Relaxed structures: amorphous SiO2/HfO2 with an oxide layer of 75% Mg and 25% Al

Each slab has the added oxide between SiO2 below and HfO2 above. Learned potentials melted, quenched and relaxed it. DFT then relaxed only its middle, for up to 12 steps.

A slab (Al2Hf24Mg6O105Si24), relaxed in r2SCAN:
161
Lattice="10.5 0 0 0 10.5 0 0 0 28" pbc="T T F"
O 7.79 6.24 5.204
O 10.41 6.859 5.194
O 4.939 6.402 5.256
O 6.233 4.165 5.429
O 9.533 4.225 5.534
O 2.525 7.428 5.579
O 0.733 9.463 5.565
O 2.498 0.951 5.744
O 7.831 2.153 5.826
Si 6.339 5.727 5.759
Si 9.263 5.832 5.787
O 10.414 1.648 5.851
Si 0.988 7.881 5.915
O 5.089 1.95 5.988
Si 1.001 0.464 6.192
Si 6.422 2.822 6.297
Si 9.294 2.764 6.26
Si 3.802 6.824 6.371
Si 3.625 1.691 6.656
O 2.949 3.075 7.142
O 4.55 7.909 7.336
O 3.467 5.588 7.404
O 6.349 5.993 7.366
O 9.305 6.053 7.411
O 0.857 7.606 7.517
O 0.977 0.293 7.798
O 1.061 4.887 7.754
O 7.126 8.416 7.841
O 3.947 0.714 7.889
O 9.174 3.035 7.884
O 6.599 3.22 7.884
Si 2.572 4.368 8.017
Si 0.24 6.236 8.147
Si 5.906 7.375 8.071
O 9.079 9.995 8.529
O 6.504 0.295 8.634
Si 7.905 3.385 8.861
Si 7.565 9.588 8.86
Si 0.025 0.057 9.074
Si 4.993 0.638 9.092
O 3.52 4.131 9.38
O 5.697 7.096 9.646
O 0.371 6.618 9.723
O 4.499 9.804 9.817
O 0.113 1.411 9.928
O 5.003 2 9.919
O 6.543 4.229 9.893
O 8.314 2.49 10.135
Si 4.993 3.633 10.096
O 0.512 9.375 10.112
O 2.689 7.959 10.409
O 7.348 8.966 10.392
Si 1.069 7.869 10.539
Si 6.278 7.841 10.956
Si 3.72 9.083 11.008
Si 9.641 2.156 11.07
O 10.137 3.515 11.726
O 4.61 3.788 11.67
O 4.987 8.394 11.806
O 2.999 10.207 11.888
O 6.981 6.796 11.972
O 9.435 0.965 12.148
O 0.646 7.854 12.074
Mg 0.234 9.922 12.288
Si 4.216 3.332 13.146
O 3.259 1.984 13.45
Al 3.35 0.177 13.54
Mg 0.441 6.63 13.544
Si 7.406 6.712 13.519
Mg 9.852 3.723 13.611
O 8.999 6.924 13.675
O 3.281 4.431 13.858
O 5.577 3.069 13.981
O 2.338 9.353 14.132
O 10.067 9.866 14.082
Mg 9.181 1.178 14.283
O 8.176 2.99 14.317
O 6.986 5.356 14.299
O 0.428 2.266 14.402
O 6.886 8.033 14.357
O 0.554 4.984 14.63
Si 6.83 3.743 14.718
O 4.66 10.426 14.68
Hf 1.996 3.259 14.901
Hf 9.033 8.608 15.024
Al 6.093 9.508 14.986
O 7.641 10.362 15.072
O 0.607 7.697 15.241
Si 1.989 8.565 15.46
O 2.756 1.982 16.337
O 6.492 3.922 16.332
O 2.895 7.486 16.288
O 9.029 6.924 16.522
O 2.194 4.544 16.64
O 9.28 1.512 16.711
Hf 0.361 5.62 16.678
O 5.827 9.366 16.735
O 2.011 9.751 16.652
O 5.86 1.445 16.819
O 9.279 4.4 16.792
O 9.338 9.483 16.828
O 5.729 6.533 16.898
Hf 4.106 0.513 16.968
Hf 7.504 5.665 17.129
Mg 3.878 5.856 17.133
Mg 0.381 0.35 17.228
Hf 7.635 0.433 17.181
O 0.652 7.119 18.064
Hf 5.842 2.993 18.243
Hf 9.445 2.957 18.224
Hf 2.386 3.127 18.219
O 0.742 1.948 18.306
Hf 5.706 8.054 18.306
Hf 9.35 8.185 18.344
Hf 2.321 8.351 18.307
O 4.045 1.85 18.5
O 4.177 4.373 18.537
O 7.615 1.942 18.572
O 0.568 4.461 18.635
O 7.569 7.118 18.589
O 3.996 9.705 18.578
O 7.431 4.45 18.724
O 3.911 7.156 18.659
O 7.609 9.649 18.737
O 0.538 9.572 18.798
O 2.315 3.272 20.366
O 5.813 3.271 20.366
O 9.314 3.272 20.367
O 2.312 8.522 20.367
O 5.815 8.522 20.369
O 9.314 8.522 20.369
O 2.315 0.547 20.562
O 5.817 0.546 20.562
O 9.314 0.546 20.567
O 2.318 5.797 20.559
O 5.814 5.796 20.563
O 9.315 5.795 20.566
Hf 0.566 4.683 20.85
Hf 4.065 4.683 20.851
Hf 7.564 4.683 20.851
Hf 0.565 9.932 20.854
Hf 4.065 9.934 20.851
Hf 7.565 9.933 20.856
Hf 2.316 2.019 21.949
Hf 5.816 2.018 21.95
Hf 2.317 7.267 21.949
Hf 9.315 2.018 21.951
Hf 5.814 7.267 21.952
Hf 9.316 7.267 21.952
O 0.566 3.309 22.32
O 4.065 3.311 22.322
O 7.561 3.31 22.322
O 0.565 8.557 22.324
O 4.061 8.561 22.321
O 7.564 8.56 22.327
O 0.566 0.87 22.376
O 4.066 0.871 22.376
O 7.564 0.87 22.381
O 0.568 6.118 22.375
O 4.066 6.12 22.378
O 7.563 6.121 22.376

A slab (Al2Hf24Mg6O105Si24), relaxed in r2SCAN:
161
Lattice="10.5 0 0 0 10.5 0 0 0 28" pbc="T T F"
O 8.519 3.264 5.432
O 7.074 5.351 5.361
O 4.987 6.878 5.521
O 9.658 9.838 5.552
O 0.181 1.954 5.7
O 0.359 4.674 5.713
O 10.15 7.222 5.724
O 5.812 2.971 5.799
O 3.707 4.437 5.836
O 2.232 6.563 5.791
O 7.643 7.976 5.802
Si 7.146 3.866 6.029
Si 6.57 6.749 6.011
Si 9.993 3.36 6.123
Si 3.713 6.039 6.184
Si 9.18 8.419 6.228
Si 0.732 6.16 6.292
Si 0.029 0.477 6.352
O 3.584 1.677 6.444
Si 4.358 3.107 6.533
O 1.559 10.446 6.56
Si 2.772 0.63 7.403
O 6.54 6.491 7.6
O 9.819 3.483 7.735
O 7.267 3.893 7.654
O 9.779 0.637 7.796
O 3.912 6.239 7.788
O 9.44 8.628 7.847
O 0.684 6.24 7.922
O 3.672 9.899 8.004
O 4.418 3.445 8.103
O 2.139 1.494 8.631
Si 8.556 4.02 8.609
Si 5.299 6.483 8.612
O 8.817 5.601 8.932
Si 9.726 9.904 8.873
Si 10.361 6.016 9.319
O 5.145 7.971 9.262
Si 4.559 9.479 9.328
Si 4.524 3.908 9.645
O 0.666 9.976 9.632
O 5.85 10.462 9.553
O 5.36 5.334 9.723
O 8.446 9.796 9.812
Si 1.211 1.019 9.883
O 8.368 3.31 9.987
O 10.359 1.805 10.199
O 3.032 4.014 10.22
O 0.675 4.93 10.223
O 10.115 7.188 10.463
O 5.378 2.945 10.623
Si 7.141 10.375 10.576
O 3.656 9.482 10.724
Si 9.021 2.247 10.981
O 2.176 1.163 11.162
O 7.762 1.241 11.171
Si 2.005 4.826 11.175
O 2.653 6.226 11.643
O 6.724 9.512 11.842
Si 2.934 10.472 11.902
Si 9.6 6.877 11.97
Si 5.844 3.479 12.101
O 7.269 4.258 12.125
O 8.125 7.366 12.392
Mg 4.992 8.998 12.371
O 9.404 2.636 12.48
O 1.724 4.019 12.583
O 4.896 4.691 12.59
O 9.654 5.416 12.676
O 1.814 9.588 12.676
O 4.227 0.307 12.76
Mg 6.628 6.073 12.803
Al 3.863 6.069 12.904
O 5.088 7.272 13.045
O 0.031 7.687 13.112
O 5.915 2.292 13.153
O 9.669 10.175 13.224
Al 8.584 4.009 13.319
Mg 7.944 9.102 13.352
Si 0.464 9.255 13.504
Mg 8.729 1.301 13.919
Si 1.864 4.411 14.165
O 7.714 5.396 14.405
O 3.091 5.519 14.396
O 7.137 0.034 14.546
Hf 5.372 1.054 14.584
Hf 9.318 6.443 14.718
O 8.428 2.987 14.796
O 0.479 4.974 14.819
O 2.491 3.223 15.104
O 0.733 9.129 15.083
O 4.07 10.13 15.085
O 8.319 8.184 15.199
O 5.36 2.728 15.895
Mg 7.184 3.995 15.956
Hf 3.886 4.235 16.245
O 5.607 5.325 16.602
O 9.281 5.692 16.57
Hf 7.433 9.481 16.555
O 5.862 0.413 16.718
O 9.224 0.09 16.757
O 2.185 0.537 16.794
Mg 0.401 4.498 16.792
Hf 4.002 9.759 16.946
O 2.251 5.252 16.956
O 5.473 8.355 16.986
Hf 0.682 9.661 16.974
O 2.53 8.461 17.328
O 0.336 2.77 17.734
O 7.538 2.823 17.686
O 3.788 3.009 17.933
O 0.191 7.985 17.92
O 7.728 8.081 17.954
Hf 5.76 1.863 18.078
Hf 5.834 6.685 18.067
Hf 9.107 1.6 18.183
Hf 2.103 1.854 18.236
Hf 2.067 6.734 18.229
Hf 9.143 6.718 18.274
O 0.45 0.406 18.726
O 4.019 0.494 18.665
O 7.413 0.474 18.706
O 0.399 5.575 18.746
O 7.438 5.618 18.741
O 3.984 6.111 18.714
O 2.19 1.645 20.337
O 5.695 1.642 20.336
O 9.192 1.645 20.34
O 2.189 6.896 20.338
O 5.694 6.892 20.334
O 9.195 6.893 20.334
O 2.193 4.367 20.533
O 5.693 4.365 20.527
O 9.194 4.365 20.535
O 2.192 9.618 20.535
O 5.694 9.614 20.53
O 9.192 9.616 20.53
Hf 0.441 0.232 20.822
Hf 3.944 0.23 20.819
Hf 7.443 0.232 20.821
Hf 0.443 5.482 20.822
Hf 3.943 5.481 20.818
Hf 7.444 5.48 20.816
Hf 2.193 2.894 21.922
Hf 5.693 2.894 21.919
Hf 9.192 2.894 21.926
Hf 2.192 8.144 21.924
Hf 5.693 8.143 21.919
Hf 9.192 8.143 21.92
O 0.443 1.599 22.297
O 3.942 1.597 22.291
O 7.443 1.599 22.296
O 0.443 4.042 22.349
O 3.944 4.04 22.345
O 7.439 4.042 22.347
O 0.441 6.849 22.297
O 3.945 6.847 22.292
O 7.444 6.848 22.289
O 0.44 9.292 22.348
O 3.944 9.289 22.346
O 7.442 9.29 22.347

A slab (Al2Hf24Mg6O105Si24), relaxed in r2SCAN:
161
Lattice="10.5 0 0 0 10.5 0 0 0 28" pbc="T T F"
O 1.726 0.815 5.226
O 8.563 4.352 5.279
O 9.904 9.843 5.347
O 4.494 1.259 5.425
O 8.873 7.211 5.359
O 7.326 1.817 5.55
O 9.898 2.016 5.584
O 2.766 3.223 5.607
O 5.592 3.574 5.831
Si 0.227 0.651 5.888
Si 2.967 1.622 5.918
Si 8.208 5.837 5.935
O 6.58 5.995 5.888
Si 8.563 2.838 5.965
Si 5.797 2.002 6.092
O 1.761 5.754 6.112
Si 9.53 8.482 6.174
Si 2.728 4.519 6.561
Si 5.654 4.928 6.696
O 0.451 7.987 6.728
O 4.114 5.325 6.822
Si 1.43 6.865 7.263
O 8.553 8.902 7.388
O 0.432 0.506 7.504
O 2.876 1.287 7.512
O 8.64 5.703 7.506
O 8.455 3.114 7.579
O 5.712 1.647 7.663
O 2.737 7.598 7.893
O 2.188 3.916 7.976
O 6.353 4.644 8.143
Si 7.969 4.474 8.353
Si 1.719 0.686 8.487
O 0.811 6.047 8.515
O 6.681 10.021 8.806
Si 8.082 9.222 8.885
Si 5.919 0.875 9.03
O 2.067 9.78 9.214
Si 2.699 8.295 9.388
Si 2.368 3.363 9.478
O 1.584 1.922 9.579
O 9.102 10.095 9.726
O 4.498 0.711 9.848
O 7.612 7.921 9.801
O 8.266 4.52 9.912
O 6.442 2.039 10.107
O 3.876 3.227 10.089
Si 1.042 5.958 10.098
O 4.162 8.277 10.088
O 1.778 4.543 10.426
O 1.808 7.358 10.414
Si 4.88 2.097 10.674
O 10.216 5.833 11.004
Si 9.101 4.672 11.269
Si 7.206 8.14 11.357
Si 4.81 8.156 11.566
Mg 8.984 10.425 11.566
O 6.045 7.019 11.726
O 5.994 9.374 11.671
O 9.553 3.21 11.772
O 8.47 8.554 12.231
O 4.877 2.049 12.271
O 8.293 5.323 12.54
O 2.783 0.245 12.559
O 0.098 0.396 12.584
O 3.755 7.897 12.72
Mg 6.045 0.608 13.082
O 8.107 0.853 13.097
Mg 3.092 2.081 13.071
Si 1.448 10.287 13.24
Hf 9.91 2.194 13.428
O 1.401 2.876 13.573
O 1.181 8.688 13.55
Mg 9.691 8.432 13.731
Si 8.931 5.436 14.04
O 9.971 4.203 14.344
O 2.216 5.691 14.252
Hf 2.681 7.568 14.366
O 9.681 6.731 14.538
Al 1.258 4.276 14.627
O 6.23 9.762 14.629
O 1.395 0.425 14.78
Mg 5.969 6.139 14.757
Al 7.833 0.457 14.914
O 6.499 1.784 14.882
O 3.655 1.857 15.003
O 7.645 5.245 15.036
O 3.61 9.656 15.144
O 4.71 4.758 15.248
O 4.72 7.516 15.202
O 8.888 9.451 15.187
O 9.152 1.827 15.309
Si 2.821 0.565 15.529
Si 5.11 9.073 15.565
Hf 5.259 2.874 15.901
O 1.696 4.084 16.37
O 2.11 7.264 16.448
Hf 3.407 5.391 16.729
O 7.211 7.297 16.679
O 7.768 0.307 16.948
O 7.072 3.679 16.953
Hf 8.261 5.507 17.048
Hf 8.716 8.814 17.04
O 2.621 0.518 17.074
Hf 8.63 2.288 17.192
O 5.382 9.229 17.192
O 5.221 1.62 17.501
O 9.686 6.957 17.546
O 4.266 3.925 17.64
O 9.622 4.127 17.592
O 10.474 9.349 17.774
O 10.376 1.783 18.014
O 4.394 6.593 17.955
Hf 1.113 7.477 18.148
Hf 1.019 3.644 18.274
Hf 1.258 0.316 18.42
Hf 6.281 0.314 18.352
Hf 6.047 7.373 18.38
Mg 5.906 3.538 18.612
O 1.838 5.545 18.679
O 7.198 5.686 18.776
O 7.43 9.006 18.843
O 7.432 1.969 18.92
O 2.196 9.009 18.939
O 2.162 2.152 18.969
O 0.906 0.31 20.515
O 6.155 0.311 20.521
O 0.908 3.81 20.514
O 6.158 3.81 20.52
O 0.906 7.312 20.515
O 6.156 7.313 20.52
O 3.434 0.312 20.715
O 8.683 0.312 20.718
O 3.437 3.811 20.714
O 8.685 3.812 20.717
O 3.435 7.311 20.714
O 8.683 7.314 20.718
Hf 2.323 2.062 20.998
Hf 7.572 2.062 21.006
Hf 2.324 5.56 20.999
Hf 7.574 5.562 21.004
Hf 2.322 9.061 20.999
Hf 7.57 9.063 21.007
Hf 4.906 0.311 22.105
Hf 10.159 0.311 22.102
Hf 4.909 3.81 22.104
Hf 10.161 3.811 22.102
Hf 4.907 7.31 22.104
Hf 10.159 7.312 22.102
O 0.954 2.062 22.47
O 3.762 2.062 22.527
O 6.203 2.061 22.477
O 9.014 2.062 22.53
O 0.955 5.559 22.47
O 3.763 5.561 22.528
O 6.204 5.561 22.474
O 9.015 5.564 22.529
O 0.954 9.062 22.473
O 3.761 9.061 22.526
O 6.202 9.061 22.479
O 9.014 9.063 22.531

A slab (Al2Hf24Mg6O105Si24), relaxed in r2SCAN:
161
Lattice="10.5 0 0 0 10.5 0 0 0 28" pbc="T T F"
O 9.453 1.031 5.375
O 2.692 1.472 5.387
O 0.976 9.902 5.367
O 3.265 4.152 5.61
O 4.354 6.725 5.633
O 9.105 8.671 5.574
O 3.424 9.337 5.56
O 8.498 3.562 5.756
Si 9.963 10.041 5.886
O 0.69 3.065 6.005
O 5.934 4.643 6.045
Si 2.359 10.477 5.982
Si 2.338 2.895 6.137
O 8.193 6.123 6.1
Si 9.647 2.476 6.17
Si 4.397 5.188 6.248
Si 4.208 8.184 6.38
Si 7.524 4.675 6.485
Si 8.807 7.499 6.707
O 5.645 8.907 6.659
O 9.979 10.101 7.509
O 2.252 0.192 7.614
O 10.143 7.243 7.57
O 9.347 2.107 7.733
O 2.799 2.696 7.694
O 3.351 7.867 7.733
O 3.961 5.355 7.816
O 7.769 8.031 7.814
Si 6.704 9.219 7.844
O 7.481 0.161 7.86
O 7.533 4.379 8.071
Si 9.003 0.622 8.29
Si 2.952 1.328 8.559
Si 3.072 6.487 8.569
O 1.5 6.109 8.702
O 4.458 0.77 8.822
Si 0.327 7.19 9.004
O 5.858 9.031 9.363
O 1.033 8.56 9.451
Si 7.297 4.186 9.678
O 4.014 6.877 9.832
O 8.989 0.405 9.874
O 2.235 1.541 10.026
O 7.847 2.699 10.043
O 5.71 4.364 10.012
O 9.88 6.775 10.189
Si 4.577 8.37 10.177
O 3.322 9.418 10.228
Mg 5.497 0.606 10.415
O 8.081 5.144 10.692
Si 1.863 8.921 10.777
Si 8.416 1.489 10.954
O 3.503 3.475 11.195
Si 2.995 1.965 11.402
Si 4.889 4.3 11.428
Si 9.126 6.121 11.454
O 0.977 10.003 11.569
O 2.233 7.607 11.688
O 7.089 0.982 11.759
O 9.784 1.734 11.802
O 4.848 8.167 11.778
O 4.271 1.088 11.942
O 4.367 5.662 12.103
O 10.269 5.279 12.312
Si 3.684 7.112 12.342
Si 0.489 0.805 12.389
O 5.907 3.556 12.43
O 8.453 7.16 12.418
O 1.867 1.689 12.597
Hf 6.155 1.987 13.549
O 10.454 0.304 13.822
Mg 3.483 0.576 13.911
Si 0.17 5.368 13.867
O 3.325 7.078 13.898
Mg 7.902 7.833 14.037
O 8.152 2.001 14.294
O 1.284 4.305 14.346
O 5.359 0.19 14.44
O 4.173 2.445 14.384
O 5.967 7.973 14.417
O 0.543 6.852 14.513
O 2.442 9.555 14.53
O 7.723 9.823 14.549
Al 8.973 0.536 14.745
O 9.311 5.123 14.818
Al 2.051 7.885 14.993
Si 6.184 9.444 15.035
O 6.407 3.297 15.212
Mg 4.691 6.795 15.259
Mg 1.079 10.465 15.502
Hf 8.281 3.545 15.846
O 8.298 7.87 16.031
Hf 4.631 3.307 16.067
O 2.096 1.614 16.241
O 10.076 2.779 16.192
Hf 1.319 3.619 16.236
O 9.805 0.327 16.282
O 3.047 7.149 16.325
O 5.318 5.33 16.414
Hf 9.783 6.616 16.396
O 0.771 8.488 16.369
O 5.994 9.192 16.664
O 0.847 5.421 17.037
O 8.161 5.221 17.09
O 3.101 4.1 17.191
O 8.031 2.227 17.433
O 4.692 1.922 17.456
Hf 9.862 1.538 17.934
Hf 2.748 6.035 17.909
Hf 7.904 8.868 17.898
Hf 6.423 5.525 18.049
O 3.447 10.108 18.02
Hf 2.779 1.508 18.136
O 9.472 7.58 18.219
Hf 0.49 8.892 18.282
Mg 6.407 1.808 18.41
O 1.046 2.847 18.361
Hf 4.853 8.906 18.434
O 4.422 6.926 18.55
O 9.251 10.177 18.578
O 1.143 0.292 18.723
O 6.763 7.434 18.729
O 6.25 3.744 18.779
O 1.512 7.275 18.837
O 6.421 10.332 18.801
O 2.701 1.867 20.403
O 7.952 1.866 20.404
O 2.701 5.361 20.401
O 7.951 5.363 20.406
O 2.7 8.866 20.398
O 7.949 8.864 20.404
O 0.173 1.869 20.599
O 5.423 1.862 20.593
O 0.172 5.365 20.597
O 5.423 5.359 20.598
O 0.172 8.866 20.599
O 5.422 8.86 20.595
Hf 1.288 0.117 20.885
Hf 6.539 0.112 20.885
Hf 1.291 3.617 20.887
Hf 6.541 3.611 20.886
Hf 1.286 7.115 20.882
Hf 6.537 7.11 20.886
Hf 3.955 1.86 21.986
Hf 9.204 1.866 21.99
Hf 3.952 5.358 21.987
Hf 9.204 5.363 21.99
Hf 3.95 8.86 21.984
Hf 9.2 8.864 21.989
O 2.658 0.112 22.358
O 5.099 0.111 22.408
O 7.907 0.114 22.361
O 10.349 0.116 22.41
O 2.66 3.615 22.362
O 5.102 3.607 22.411
O 7.909 3.614 22.362
O 10.352 3.617 22.415
O 2.656 7.116 22.354
O 5.097 7.109 22.41
O 7.906 7.117 22.361
O 10.348 7.113 22.411

A slab (Al2Hf24Mg6O105Si24), relaxed in r2SCAN:
161
Lattice="10.5 0 0 0 10.5 0 0 0 28" pbc="T T F"
O 9.097 1.572 5.101
O 8.231 4.339 5.19
O 7.171 6.848 5.191
O 8.261 9.441 5.247
O 0.413 10.182 5.49
Si 9.341 0.075 5.752
O 3.192 10.084 5.842
Si 8.939 3.014 5.893
O 5.529 4.785 5.862
Si 7.1 5.345 5.872
Si 7.196 8.347 5.879
O 5.653 8.899 5.897
O 5.599 0.946 6.075
O 2.897 3.779 6.314
O 10.487 3.394 6.404
Si 4.717 10.113 6.462
Si 1.708 10.411 6.474
O 1.726 1.472 6.913
O 7.702 2.66 6.917
Si 4.393 4.19 6.92
Si 1.526 3.075 6.978
Si 6.295 1.896 7.214
O 9.164 0.213 7.37
O 7.541 5.536 7.431
O 7.702 8.119 7.408
O 5.116 2.912 7.616
O 1.435 9.415 7.73
O 4.487 10.1 8.071
O 4.138 5.215 8.153
O 6.744 0.899 8.405
Si 7.386 6.855 8.375
O 1.603 3.578 8.511
Si 8.28 0.438 8.69
O 5.848 6.997 8.874
O 9.606 4.229 9.349
O 9.139 1.595 9.399
Si 4.766 5.922 9.425
Si 1.638 9.645 9.372
O 8.333 6.813 9.647
Si 4.454 9.871 9.644
Si 0.707 4.099 9.763
O 3.079 9.067 9.835
O 8.144 9.766 9.783
O 1.742 0.69 9.995
O 0.533 8.735 10.109
O 3.644 6.716 10.229
Si 9.271 2.9 10.299
O 4.335 0.788 10.448
O 5.163 4.676 10.434
O 1.397 5.41 10.364
O 5.657 9.166 10.422
O 0.321 2.967 10.913
Si 7.13 9.552 11.036
Si 2.849 1.263 11.089
O 3.173 2.89 11.084
Si 2.498 6.208 11.234
O 8.006 2.935 11.28
Si 8.31 6.874 11.275
Si 4.189 4.038 11.584
Si 0.443 8.149 11.638
O 9.856 6.958 11.725
O 7.597 8.227 11.789
O 7.508 5.668 11.903
O 1.862 7.434 12.029
O 6.897 0.273 12.052
O 3.256 5.189 12.263
Al 7.243 4.08 12.38
Mg 4.973 0.396 12.5
O 2.979 0.651 12.558
O 0.178 9.349 12.612
O 5.364 3.617 12.69
Mg 8.044 1.588 13.1
O 9.697 1.011 13.68
O 7.853 3.411 13.816
Si 10.037 10.002 13.969
O 5.197 1.391 14.108
Si 4.911 2.956 14.262
O 8.704 9.137 14.347
O 3.334 3.196 14.476
Mg 3.28 0.955 15.123
Mg 2.817 5.022 15.113
O 0.681 9.827 15.128
O 7.375 6.426 15.218
O 1.463 6.47 15.244
O 4.254 6.438 15.264
O 5.737 3.683 15.41
Mg 7.942 4.533 15.357
Mg 2.904 7.96 15.367
Al 8.191 7.955 15.459
O 4.059 9.617 15.608
Hf 5.71 6.39 16.562
O 9.532 7.845 16.646
O 9.744 4.638 16.688
O 6.974 8.476 16.706
O 4.345 1.43 16.846
O 1.726 1.247 16.856
O 9.678 1.257 16.93
O 1.826 4.43 16.897
Hf 0.55 6.409 16.97
O 6.811 1.155 17.056
O 7.093 4.612 17.125
O 1.716 8.3 17.059
Hf 5.443 9.981 17.069
Hf 0.441 10.056 17.102
Hf 0.308 2.914 17.303
Hf 5.671 3.002 17.425
O 4.608 4.952 17.557
O 4.633 7.816 17.619
Hf 8.239 1.105 18.468
Hf 3.037 1.244 18.474
Hf 8.238 8.132 18.486
O 9.442 9.818 18.491
Hf 2.978 4.547 18.554
Hf 8.423 4.804 18.576
Hf 3.005 8.351 18.583
O 4.187 10.074 18.647
O 9.452 2.988 18.747
O 9.601 6.439 18.703
O 1.987 6.409 18.814
O 4.176 2.888 18.871
O 6.99 6.499 18.925
O 1.664 10.039 18.929
O 1.613 2.9 18.953
O 6.942 2.875 19.017
O 6.94 9.87 18.967
O 2.839 1.182 20.631
O 8.091 1.19 20.637
O 2.841 4.686 20.632
O 8.091 4.68 20.637
O 2.84 8.184 20.636
O 8.09 8.184 20.636
O 0.312 1.184 20.826
O 5.563 1.186 20.826
O 0.313 4.686 20.828
O 5.563 4.684 20.83
O 0.312 8.185 20.83
O 5.564 8.184 20.831
Hf 1.427 2.935 21.112
Hf 6.68 2.935 21.123
Hf 1.428 6.436 21.118
Hf 6.677 6.433 21.12
Hf 1.428 9.935 21.116
Hf 6.678 9.936 21.118
Hf 4.091 1.183 22.216
Hf 9.343 1.184 22.221
Hf 4.091 4.682 22.218
Hf 9.343 4.683 22.221
Hf 4.092 8.183 22.22
Hf 9.342 8.184 22.22
O 2.797 2.935 22.586
O 5.238 2.932 22.645
O 8.048 2.937 22.6
O 10.491 2.933 22.641
O 2.797 6.435 22.593
O 5.239 6.433 22.644
O 8.048 6.436 22.593
O 10.489 6.434 22.644
O 2.797 9.938 22.591
O 5.238 9.934 22.642
O 8.048 9.938 22.591
O 10.489 9.935 22.644

A slab (Al2Hf24Mg6O105Si24), relaxed in r2SCAN:
161
Lattice="10.5 0 0 0 10.5 0 0 0 29" pbc="T T F"
O 8.393 4.509 5.498
O 8.244 7.063 5.488
O 7.973 9.884 5.572
O 0.347 5.81 5.709
O 7.394 2.097 5.84
O 5.726 4.216 5.973
O 3.001 4.612 6.002
Si 9.213 5.822 6.024
O 9.852 1.128 6.176
Si 8.248 0.815 6.349
Si 7.237 3.66 6.277
Si 8.273 8.459 6.329
O 0.649 3.451 6.42
Si 1.443 4.853 6.512
O 4.195 2.248 6.609
Si 4.308 3.884 6.696
O 9.821 8.393 6.766
Si 0.405 1.994 7.056
O 1.873 1.411 7.307
O 1.326 9.439 7.576
Si 3.43 1.327 7.697
O 9.158 5.789 7.651
O 7.431 8.527 7.745
O 3.8 10.243 7.801
O 7.784 0.582 7.902
O 7.485 3.846 7.889
O 1.698 5.361 8.043
Si 0.031 8.687 8.169
O 4.382 4.26 8.3
O 3.086 7.684 8.363
Si 2.68 9.255 8.424
O 10.147 2.132 8.452
Si 8.338 4.94 8.747
Si 7.905 9.722 8.783
Si 1.965 6.646 8.982
O 0.535 7.417 9.039
O 9.495 9.501 9.113
O 3.798 1.893 9.169
Si 4.388 3.319 9.675
O 7.391 5.848 9.674
O 9.418 4.273 9.755
Si 9.872 2.692 9.941
O 2.496 9.354 10.102
O 7.087 10.113 10.081
O 5.714 3.017 10.482
O 0.855 2.76 10.598
O 2.362 6.669 10.561
O 3.239 4.034 10.675
O 8.814 1.895 10.775
Mg 6.949 1.592 10.857
O 6.305 7.715 11.121
Si 6.911 6.245 11.174
Si 2.225 8.227 11.271
Si 1.872 3.531 11.534
Al 6.892 9.226 11.566
O 0.646 8.403 11.736
O 5.694 5.395 11.781
Mg 3.709 5.611 11.977
O 1.329 4.888 12.21
O 8.245 6.089 12.22
Mg 10.352 6.137 12.213
O 5.816 10.43 12.232
O 8.444 8.893 12.301
O 3.222 7.883 12.485
O 2.421 2.466 12.619
Si 9.978 8.959 12.831
O 6.954 2.11 13.019
Mg 6.154 3.962 13.02
Si 5.919 0.936 13.486
O 4.228 4.164 13.583
O 10.16 10.3 13.633
O 10.065 7.528 13.734
Si 3.446 2.772 13.834
O 4.501 1.534 13.933
Mg 4.163 8.037 14.136
Mg 8.609 0.858 14.193
Hf 7.959 6.814 14.216
O 6.092 7.735 14.408
O 6.794 5.16 14.552
O 6.686 0.12 14.65
O 2.619 2.747 15.209
O 8.335 8.584 15.345
O 3.681 6.453 15.408
O 9.229 6.087 15.639
O 4.202 9.335 15.63
O 1.435 9.091 15.761
O 8.476 1.67 15.87
Hf 5.518 5.552 15.991
Hf 10.186 7.981 15.956
Hf 6.428 9.121 15.972
O 1.147 6.445 16.473
Si 2.821 9.428 16.507
Si 2.726 6.547 16.727
O 5.648 3.869 16.91
Hf 2.005 2.279 16.956
O 6.295 7.125 16.975
O 0.286 1.377 17.062
Si 9.29 1.93 17.171
O 2.769 0.307 17.366
O 1.349 4.041 17.535
O 2.989 8.041 17.458
O 5.646 0.826 17.588
O 9.275 3.527 17.598
Hf 10.105 5.428 17.617
O 7.454 9.342 17.709
O 9.522 7.508 17.792
Al 5.252 2.516 17.895
O 3.454 5.656 17.873
O 3.551 2.593 18.364
O 8.159 5.419 18.517
O 8.553 1.5 18.612
Hf 7.52 7.427 18.816
Hf 6.942 0.303 18.975
Hf 8.092 3.627 19.333
Hf 3.994 7.43 19.306
O 6.274 2.581 19.411
Hf 2.306 4.341 19.357
O 0.483 5.409 19.443
O 4.037 9.463 19.417
Hf 2.83 0.504 19.499
O 5.721 6.507 19.454
O 1.219 9.971 19.466
O 1.628 2.389 19.861
O 6.794 9.131 20.092
O 2.688 6.254 20.233
O 7.845 6.711 20.691
O 9.377 3.604 20.875
O 10.091 7.859 20.854
O 4.396 4.215 21.13
O 7.027 0.834 21.239
O 6.924 4.281 21.248
Hf 0.321 9.745 21.204
O 4.414 0.836 21.29
O 9.734 0.938 21.267
O 4.464 7.685 21.254
O 1.642 4.308 21.473
Hf 0.973 6.304 21.455
Hf 5.904 2.562 21.625
Hf 0.572 2.506 21.732
Hf 6.01 6.095 21.655
O 1.714 0.649 21.797
O 1.736 8.253 22.003
Hf 5.811 9.775 21.968
Hf 8.585 7.517 22.327
O 6.609 8.044 22.457
Hf 8.496 4.209 22.651
O 9.889 5.941 22.663
Hf 8.364 0.895 22.804
Hf 3.19 4.311 22.775
O 9.324 9.416 22.766
Hf 3.289 1.031 22.936
Hf 3.43 7.658 22.912
O 7.258 2.648 23.134
O 4.537 2.632 23.166
O 4.615 5.923 23.174
O 7.459 5.883 23.153
O 2.16 6.067 23.216
O 2.059 2.641 23.338
O 9.733 2.565 23.285
O 3.991 9.613 23.361
O 6.748 10.452 23.543
